Relaxed structures from a DFT study of HNEt2 adsorbed on bare RuAl(110)

They can include metastable forms and reference structures, such as a clean host or a free molecule. Learned potentials proposed many of the starting structures, and made any amorphous part.

A slab (Al32C4H11NRu32), relaxed in r2SCAN+rVV10 with the first 32 atoms held:
80
Lattice="11.9071 0 0 -5.9535 8.4196 0 0 0 27" pbc="T T F"
Al 1.488 0 5
Al 4.465 0 5
Al 7.442 0 5
Al 10.419 0 5
Ru 0 2.105 5
Ru 2.977 2.105 5
Ru 5.954 2.105 5
Ru 8.93 2.105 5
Al -1.488 4.21 5
Al 1.488 4.21 5
Al 4.465 4.21 5
Al 7.442 4.21 5
Ru -2.977 6.315 5
Ru 0 6.315 5
Ru 2.977 6.315 5
Ru 5.954 6.315 5
Ru 0 0 7.105
Ru 2.977 0 7.105
Ru 5.954 0 7.105
Ru 8.93 0 7.105
Al -1.488 2.105 7.105
Al 1.488 2.105 7.105
Al 4.465 2.105 7.105
Al 7.442 2.105 7.105
Ru -2.977 4.21 7.105
Ru 0 4.21 7.105
Ru 2.977 4.21 7.105
Ru 5.954 4.21 7.105
Al -4.465 6.315 7.105
Al -1.488 6.315 7.105
Al 1.488 6.315 7.105
Al 4.465 6.315 7.105
Al 1.484 0 9.185
Al 4.468 0 9.185
Al 10.422 -0.001 9.186
Ru -0.003 2.112 9.191
Ru 2.976 2.111 9.187
Ru 5.956 2.112 9.191
Ru 8.93 2.105 9.193
Al -1.493 4.21 9.199
Al 1.503 4.209 9.215
Al 4.446 4.21 9.217
Al 7.45 4.21 9.198
Ru -2.977 6.315 9.193
Ru -0.003 6.306 9.192
Ru 2.976 6.307 9.187
Ru 5.957 6.306 9.19
Al 1.486 8.418 9.185
Al 4.462 6.329 11.247
Ru 0.003 0.001 11.291
Ru 5.956 0.001 11.284
Ru 8.931 0.007 11.28
Al -1.486 2.107 11.289
Al 1.497 2.1 11.254
Al 4.457 2.088 11.251
Al 7.441 2.107 11.292
Ru -2.975 4.21 11.303
Ru 0.003 4.208 11.297
Ru 5.956 4.212 11.282
Al -1.485 6.313 11.291
Al 1.495 6.321 11.257
Al 7.441 6.311 11.293
Ru -2.98 8.41 11.279
Ru 2.985 4.206 11.434
H 0.313 4.053 13.42
H 5.246 4.231 13.437
N 3.153 4.267 13.7
H 2.991 5.264 13.833
H 2.121 2.509 14.166
C 4.515 3.982 14.229
H 4.584 2.904 14.386
C 0.756 4.163 14.431
C 2.132 3.548 14.509
H 0.765 5.228 14.675
H 0.078 3.654 15.117
H 4.849 5.848 15.254
C 4.861 4.777 15.474
H 2.452 3.544 15.558
H 5.867 4.52 15.809
H 4.173 4.585 16.299

A slab (Al32C4H11NRu32), relaxed in r2SCAN+rVV10 with the first 32 atoms held:
80
Lattice="11.9071 0 0 -5.9535 8.4196 0 0 0 27" pbc="T T F"
Al 1.488 0 5
Al 4.465 0 5
Al 7.442 0 5
Al 10.419 0 5
Ru 0 2.105 5
Ru 2.977 2.105 5
Ru 5.954 2.105 5
Ru 8.93 2.105 5
Al -1.488 4.21 5
Al 1.488 4.21 5
Al 4.465 4.21 5
Al 7.442 4.21 5
Ru -2.977 6.315 5
Ru 0 6.315 5
Ru 2.977 6.315 5
Ru 5.954 6.315 5
Ru 0 0 7.105
Ru 2.977 0 7.105
Ru 5.954 0 7.105
Ru 8.93 0 7.105
Al -1.488 2.105 7.105
Al 1.488 2.105 7.105
Al 4.465 2.105 7.105
Al 7.442 2.105 7.105
Ru -2.977 4.21 7.105
Ru 0 4.21 7.105
Ru 2.977 4.21 7.105
Ru 5.954 4.21 7.105
Al -4.465 6.315 7.105
Al -1.488 6.315 7.105
Al 1.488 6.315 7.105
Al 4.465 6.315 7.105
Al 1.485 0.001 9.186
Al 4.468 0.002 9.185
Al 7.439 0 9.186
Al 10.423 0 9.185
Ru -0.003 2.113 9.19
Ru 2.978 2.112 9.187
Ru 5.957 2.114 9.192
Ru 8.931 2.105 9.193
Al -1.496 4.21 9.198
Al 1.508 4.21 9.217
Al 4.451 4.211 9.215
Al 7.447 4.21 9.199
Ru -2.977 6.315 9.193
Ru -0.003 6.307 9.191
Ru 2.977 6.309 9.187
Ru 5.956 6.308 9.191
Al 1.492 2.091 11.247
Ru 5.951 0 11.284
Ru 8.934 0.01 11.279
Ru 11.904 0 11.291
Al -1.488 2.109 11.293
Al 4.458 2.099 11.257
Al 7.439 2.106 11.291
Ru -0.003 4.208 11.282
Ru 5.951 4.212 11.296
Ru 8.929 4.21 11.303
Al -1.488 6.313 11.292
Al 1.496 6.331 11.251
Al 4.457 6.319 11.254
Al 7.44 6.314 11.289
Ru -2.978 8.413 11.28
Ru 2.968 4.214 11.434
H 0.704 4.177 13.435
H 5.631 4.364 13.419
N 2.796 4.155 13.699
H 2.961 3.159 13.835
C 1.433 4.439 14.224
H 3.824 5.917 14.158
C 5.192 4.267 14.433
H 1.358 5.519 14.368
C 3.814 4.88 14.506
H 5.184 3.205 14.688
H 5.87 4.785 15.112
H 1.11 2.585 15.274
C 1.089 3.659 15.479
H 3.494 4.889 15.555
H 0.08 3.913 15.807
H 1.772 3.867 16.305

A slab (Al32C4H11NRu32), relaxed in r2SCAN+rVV10 with the first 32 atoms held:
80
Lattice="11.9071 0 0 -5.9535 8.4196 0 0 0 27" pbc="T T F"
Al 1.488 0 5
Al 4.465 0 5
Al 7.442 0 5
Al 10.419 0 5
Ru 0 2.105 5
Ru 2.977 2.105 5
Ru 5.954 2.105 5
Ru 8.93 2.105 5
Al -1.488 4.21 5
Al 1.488 4.21 5
Al 4.465 4.21 5
Al 7.442 4.21 5
Ru -2.977 6.315 5
Ru 0 6.315 5
Ru 2.977 6.315 5
Ru 5.954 6.315 5
Ru 0 0 7.105
Ru 2.977 0 7.105
Ru 5.954 0 7.105
Ru 8.93 0 7.105
Al -1.488 2.105 7.105
Al 1.488 2.105 7.105
Al 4.465 2.105 7.105
Al 7.442 2.105 7.105
Ru -2.977 4.21 7.105
Ru 0 4.21 7.105
Ru 2.977 4.21 7.105
Ru 5.954 4.21 7.105
Al -4.465 6.315 7.105
Al -1.488 6.315 7.105
Al 1.488 6.315 7.105
Al 4.465 6.315 7.105
Al 1.484 0.002 9.181
Al 4.47 0.003 9.187
Al 7.439 0 9.186
Ru -0.005 2.113 9.187
Ru 2.979 2.11 9.188
Ru 5.956 2.116 9.193
Ru 8.931 2.105 9.192
Al -1.498 4.212 9.193
Al 1.51 4.209 9.218
Al 4.447 4.21 9.223
Al 7.449 4.21 9.2
Ru -2.976 6.317 9.191
Ru -0.003 6.307 9.192
Ru 2.975 6.307 9.189
Ru 5.956 6.307 9.189
Al 4.467 8.418 9.186
Al 1.49 2.113 11.238
Al 4.461 6.32 11.247
Ru 0.004 0.003 11.287
Ru 5.955 -0.001 11.286
Ru 8.932 0.003 11.28
Al -1.488 2.104 11.289
Al 4.458 2.094 11.264
Al 7.445 2.105 11.29
Ru -2.968 4.21 11.304
Ru -0.016 4.218 11.273
Ru 5.954 4.203 11.299
Al -1.493 6.324 11.294
Al 1.493 6.319 11.26
Al 7.441 6.308 11.281
Ru -2.988 8.416 11.275
Ru 2.978 4.199 11.459
H 5.818 4.1 13.368
H 0.828 4.283 13.68
N 2.921 4.274 13.745
H 3.004 5.288 13.782
H 1.674 1.841 13.887
C 5.363 4.403 14.337
H 4.103 2.66 14.377
C 1.606 3.956 14.383
H 5.297 5.492 14.36
C 4.031 3.733 14.571
C 1.427 2.493 14.73
H 0.381 2.311 14.984
H 6.078 4.082 15.096
H 1.505 4.562 15.294
H 2.04 2.191 15.58
H 3.761 3.86 15.628

A slab (Al32C4H11NRu32), relaxed in r2SCAN+rVV10 with the first 32 atoms held:
80
Lattice="11.9071 0 0 -5.9535 8.4196 0 0 0 27" pbc="T T F"
Al 1.488 0 5
Al 4.465 0 5
Al 7.442 0 5
Al 10.419 0 5
Ru 0 2.105 5
Ru 2.977 2.105 5
Ru 5.954 2.105 5
Ru 8.93 2.105 5
Al -1.488 4.21 5
Al 1.488 4.21 5
Al 4.465 4.21 5
Al 7.442 4.21 5
Ru -2.977 6.315 5
Ru 0 6.315 5
Ru 2.977 6.315 5
Ru 5.954 6.315 5
Ru 0 0 7.105
Ru 2.977 0 7.105
Ru 5.954 0 7.105
Ru 8.93 0 7.105
Al -1.488 2.105 7.105
Al 1.488 2.105 7.105
Al 4.465 2.105 7.105
Al 7.442 2.105 7.105
Ru -2.977 4.21 7.105
Ru 0 4.21 7.105
Ru 2.977 4.21 7.105
Ru 5.954 4.21 7.105
Al -4.465 6.315 7.105
Al -1.488 6.315 7.105
Al 1.488 6.315 7.105
Al 4.465 6.315 7.105
Al 1.493 0.004 9.198
Al 7.45 0.006 9.178
Al 10.418 0 9.19
Ru -0.003 2.104 9.188
Ru 2.993 2.106 9.222
Ru 5.933 2.102 9.229
Ru 8.934 2.106 9.188
Al -1.486 4.21 9.19
Al 1.488 4.204 9.19
Al 4.463 4.213 9.186
Al 7.444 4.205 9.185
Ru -2.978 6.314 9.188
Ru 0.005 6.315 9.181
Ru 2.972 6.315 9.184
Ru 5.956 6.315 9.18
Al -1.499 8.416 9.187
Ru 0.021 8.415 11.249
Ru 8.923 0.008 11.29
Ru 11.893 0.006 11.283
Al -1.49 2.106 11.289
Al 1.488 2.1 11.269
Al 7.456 2.118 11.275
Ru -2.969 4.212 11.285
Ru 0 4.202 11.287
Ru 2.974 4.238 11.287
Ru 5.956 4.231 11.271
Al -1.47 6.302 11.261
Al 1.483 6.318 11.284
Al 4.465 6.336 11.253
Al 7.434 6.312 11.276
Ru -2.97 8.385 11.316
Al 4.427 2.104 11.469
H -3.312 8.412 13.283
H 5.757 3.851 13.458
H 3.195 4.398 13.487
H 5.414 1.497 13.733
N 4.598 2.115 13.692
H -1.784 7.9 14.123
C 3.265 0.081 14.212
C 5.026 3.443 14.189
H 2.638 2.118 14.411
C 3.871 4.404 14.367
C 3.546 1.525 14.544
H 4.243 5.422 14.473
H -3.33 8.053 14.975
H 5.571 3.328 15.135
H 3.259 4.163 15.238
H 3.849 1.615 15.597

A slab (Al32C4H11NRu32), relaxed in rev-vdW-DF2 with the first 32 atoms held:
80
Lattice="11.9714 0 0 -5.9857 8.465 0 0 0 27.1458" pbc="T T F"
Al 1.496 0 5.027
Al 4.489 0 5.027
Al 7.482 0 5.027
Al 10.475 0 5.027
Ru 0 2.116 5.027
Ru 2.993 2.116 5.027
Ru 5.986 2.116 5.027
Ru 8.978 2.116 5.027
Al -1.496 4.233 5.027
Al 1.496 4.233 5.027
Al 4.489 4.233 5.027
Al 7.482 4.233 5.027
Ru -2.993 6.349 5.027
Ru 0 6.349 5.027
Ru 2.993 6.349 5.027
Ru 5.986 6.349 5.027
Ru 0 0 7.143
Ru 2.993 0 7.143
Ru 5.986 0 7.143
Ru 8.978 0 7.143
Al -1.496 2.116 7.143
Al 1.496 2.116 7.143
Al 4.489 2.116 7.143
Al 7.482 2.116 7.143
Ru -2.993 4.233 7.143
Ru 0 4.233 7.143
Ru 2.993 4.233 7.143
Ru 5.986 4.233 7.143
Al -4.489 6.349 7.143
Al -1.496 6.349 7.143
Al 1.496 6.349 7.143
Al 4.489 6.349 7.143
Al 1.489 0 9.228
Al 4.496 0.001 9.228
Al 7.479 0 9.229
Al 10.479 0.001 9.229
Ru -0.002 2.129 9.237
Ru 2.993 2.119 9.238
Ru 5.988 2.13 9.238
Ru 8.979 2.116 9.239
Al -1.505 4.234 9.235
Al 7.49 4.234 9.235
Ru 0.001 6.338 9.241
Ru 2.993 6.343 9.24
Ru 5.985 6.339 9.239
Ru -2.993 6.351 9.236
Al 1.527 4.233 9.272
Al 4.459 4.234 9.273
Ru 8.981 0.005 11.323
Al 1.502 2.108 11.332
Al 4.483 2.105 11.335
Ru -2.993 4.232 11.336
Ru -0.007 4.231 11.325
Ru 5.993 4.229 11.325
Al 4.477 6.348 11.339
Al 1.51 6.351 11.342
Ru -2.996 8.455 11.319
Ru 0.001 8.463 11.327
Ru 5.984 8.463 11.332
Al -1.496 2.114 11.366
Al 7.482 2.112 11.367
Al -4.49 6.349 11.36
Al -1.497 6.351 11.363
Ru 2.993 4.221 11.537
H 0.048 4.214 13.365
H 5.941 4.213 13.366
N 2.993 4.111 13.874
H 2.992 5.122 14.063
H 1.661 2.505 14.185
H 4.327 2.507 14.189
C 0.513 4.337 14.377
C 5.473 4.34 14.376
C 1.787 3.54 14.547
C 4.2 3.543 14.548
H 0.663 5.414 14.547
H 5.322 5.418 14.541
H -0.248 3.973 15.083
H 6.234 3.98 15.085
H 2.003 3.478 15.631
H 3.984 3.483 15.632

A slab (Al32C4H11NRu32), relaxed in vdW-DF2 with the first 32 atoms held:
80
Lattice="12.2309 0 0 -6.1155 8.6486 0 0 0 27.7344" pbc="T T F"
Al 1.528 0 5.136
Al 4.586 0 5.136
Al 7.644 0 5.136
Al 10.702 0 5.136
Ru 0 2.162 5.136
Ru 3.058 2.162 5.136
Ru 6.116 2.162 5.136
Ru 9.173 2.162 5.136
Al -1.529 4.324 5.136
Al 1.529 4.324 5.136
Al 4.586 4.324 5.136
Al 7.644 4.324 5.136
Ru -3.058 6.487 5.136
Ru 0 6.487 5.136
Ru 3.058 6.487 5.136
Ru 6.116 6.487 5.136
Ru 0 0 7.298
Ru 3.058 0 7.298
Ru 6.116 0 7.298
Ru 9.173 0 7.298
Al -1.528 2.162 7.298
Al 1.529 2.162 7.298
Al 4.586 2.162 7.298
Al 7.644 2.162 7.298
Ru -3.058 4.324 7.298
Ru 0 4.324 7.298
Ru 3.058 4.324 7.298
Ru 6.116 4.324 7.298
Al -4.586 6.487 7.298
Al -1.528 6.487 7.298
Al 1.529 6.487 7.298
Al 4.586 6.487 7.298
Al 1.52 0.001 9.428
Al 4.594 0.002 9.428
Al 7.64 0 9.429
Al 10.707 0.001 9.428
Ru -0.002 2.175 9.433
Ru 3.058 2.168 9.437
Ru 6.117 2.176 9.434
Ru 9.173 2.162 9.435
Al -1.539 4.326 9.431
Al 7.654 4.326 9.431
Ru -3.058 6.49 9.431
Ru 0.001 6.476 9.437
Ru 3.058 6.479 9.44
Ru 6.114 6.476 9.436
Al 1.563 4.325 9.475
Al 4.552 4.326 9.475
Ru 6.117 0 11.579
Ru 9.176 0.007 11.572
Ru 12.229 0 11.584
Al 1.532 2.155 11.571
Al 4.583 2.152 11.573
Al 7.647 2.158 11.608
Al 10.7 2.16 11.607
Ru -3.058 4.326 11.586
Ru -0.014 4.325 11.564
Ru 6.129 4.324 11.564
Al -4.585 6.492 11.6
Al -1.532 6.494 11.602
Al 1.543 6.491 11.582
Al 4.573 6.488 11.579
Ru -3.061 8.642 11.568
Ru 3.058 4.314 11.797
H 0.216 4.502 13.817
H 5.898 4.497 13.819
N 3.056 4.193 14.347
H 3.056 5.195 14.548
H 1.674 2.608 14.592
H 4.434 2.607 14.596
C 0.568 4.459 14.858
C 5.543 4.456 14.86
C 1.827 3.608 15.006
C 4.283 3.608 15.008
H 0.732 5.488 15.193
H 5.381 5.486 15.193
H -0.24 4.027 15.453
H 6.349 4.024 15.457
H 2.034 3.487 16.077
H 4.075 3.489 16.079
